Relaxed structures: I4/mmm Rb2CaH4(001) on F-43m ErNiSb(100)

2 cells of Rb2CaH4(001) on 2 of ErNiSb(100), with [110] along [001]; the film is strained by −0.9% and −0.9% in the plane and +0.4% along its normal. The learned potential PET-MAD placed the film on the substrate, for up to three pairs of terminations. DFT then relaxed up to 6 Å on each side of the interface, with the rest of the substrate held and the rest of the film rigid, and the same atoms of each slab alone.

The interface (6 Ca, 16 Er, 24 H, 16 Ni, 12 Rb and 16 Sb atoms), relaxed in r2SCAN+rVV10:
90
Lattice="4.4206 4.4206 0 -4.4206 4.4206 0 0 0 60.48" pbc="T T F"
Ni 0.001 6.634 7.518
Er -2.128 2.213 8.727
Er 2.125 2.214 8.727
Sb -0.003 4.434 8.698
Sb -0.002 8.832 8.695
Ni -2.21 4.424 10.312
Ni 2.21 4.423 10.313
Sb -2.205 2.211 11.88
Sb 2.2 2.211 11.88
Er -0.002 4.428 11.883
Er -0.001 8.835 11.883
Ni 0 2.21 13.468
Ni 0 6.631 13.468
Sb 0 0 15.031
Er -2.21 2.21 15.031
Er 2.21 2.21 15.031
Sb 0 4.421 15.031
Ni -2.21 4.421 16.593
Ni 2.21 4.421 16.593
Er 0 0 18.156
Sb -2.21 2.21 18.156
Sb 2.21 2.21 18.156
Er 0 4.421 18.156
Ni 0 2.21 19.719
Ni 0 6.631 19.719
Sb 0 0 21.282
Er -2.21 2.21 21.282
Er 2.21 2.21 21.282
Sb 0 4.421 21.282
Ni -2.21 4.421 22.845
Ni 2.21 4.421 22.845
Er 0 0 24.408
Sb -2.21 2.21 24.408
Sb 2.21 2.21 24.408
Er 0 4.421 24.408
Ni 0 2.21 25.971
Ni 0 6.631 25.971
Er -2.2 2.205 27.526
Er 2.199 2.205 27.527
Sb -0.001 4.428 27.521
Sb -0.001 8.823 27.566
Ni -2.243 4.417 29.089
Ni 2.241 4.416 29.089
Sb -2.146 2.22 30.644
Sb 2.141 2.22 30.645
Er -0.002 4.542 30.601
Er -0.002 8.73 30.801
Ni -0.003 2.555 32.081
H -0.004 8.273 33.31
H -0.006 3.358 33.45
Rb -2.129 5.435 33.843
Rb 2.116 5.433 33.84
Ca -0.006 3.274 35.833
H -0.006 5.519 35.834
Ca -0.005 7.763 35.794
H -2.219 3.262 35.87
H 2.208 3.264 35.87
H -0.005 1.096 35.957
Rb -2.216 5.521 37.998
Rb 2.205 5.521 37.998
H -0.005 3.311 38.122
H -0.006 7.731 38.122
H -2.216 5.521 40.887
H 2.205 5.521 40.887
Rb -0.005 3.311 41.011
Rb -0.006 7.731 41.011
H -0.006 1.1 43.199
H -2.216 3.311 43.199
H 2.205 3.311 43.199
Ca -2.216 5.521 43.199
H -0.006 5.521 43.199
Ca 2.205 5.521 43.199
Rb -0.005 3.311 45.387
Rb -0.006 7.731 45.387
H -2.216 5.521 45.511
H 2.205 5.521 45.511
H -0.005 3.311 48.276
H -0.006 7.731 48.276
Rb -2.216 5.521 48.4
Rb 2.205 5.521 48.4
H -0.006 1.105 50.563
H -2.213 3.311 50.567
Ca -0.001 3.315 50.585
H 2.208 3.311 50.567
H -0.006 5.526 50.563
Ca -0.002 7.735 50.585
Rb -2.215 5.515 52.781
Rb 2.205 5.515 52.781
H -0.003 3.305 52.878
H -0.003 7.725 52.878

The strained slab of I4/mmm Rb2CaH4(001) alone (6 Ca, 24 H and 12 Rb atoms), relaxed in r2SCAN+rVV10:
42
Lattice="4.4206 4.4206 0 -4.4206 4.4206 0 0 0 33.6" pbc="T T F"
H -0.008 3.282 7.121
H -0.009 7.699 7.126
Rb -2.212 5.502 7.211
Rb 2.194 5.505 7.217
H -0.022 1.078 9.438
H -2.217 3.302 9.438
Ca -0.007 3.286 9.418
H 2.202 3.266 9.436
H 0.014 5.499 9.441
Ca -0.007 7.711 9.421
Rb -2.215 5.497 11.599
Rb 2.206 5.497 11.599
H -0.005 3.287 11.723
H -0.005 7.707 11.723
H -2.215 5.497 14.488
H 2.206 5.497 14.488
Rb -0.005 3.287 14.612
Rb -0.005 7.707 14.612
H -0.005 1.076 16.8
H -2.215 3.287 16.8
H 2.206 3.287 16.8
Ca -2.215 5.497 16.8
H -0.005 5.497 16.8
Ca 2.206 5.497 16.8
Rb -0.005 3.287 18.988
Rb -0.005 7.707 18.988
H -2.215 5.497 19.111
H 2.206 5.497 19.111
H -0.005 3.287 21.876
H -0.005 7.707 21.876
Rb -2.215 5.497 22
Rb 2.206 5.497 22
H -0.005 1.081 24.163
H -2.212 3.287 24.168
Ca -0.001 3.291 24.185
H 2.209 3.287 24.168
H -0.005 5.502 24.163
Ca -0.001 7.711 24.185
Rb -2.214 5.491 26.381
Rb 2.206 5.491 26.381
H -0.002 3.281 26.479
H -0.002 7.701 26.479
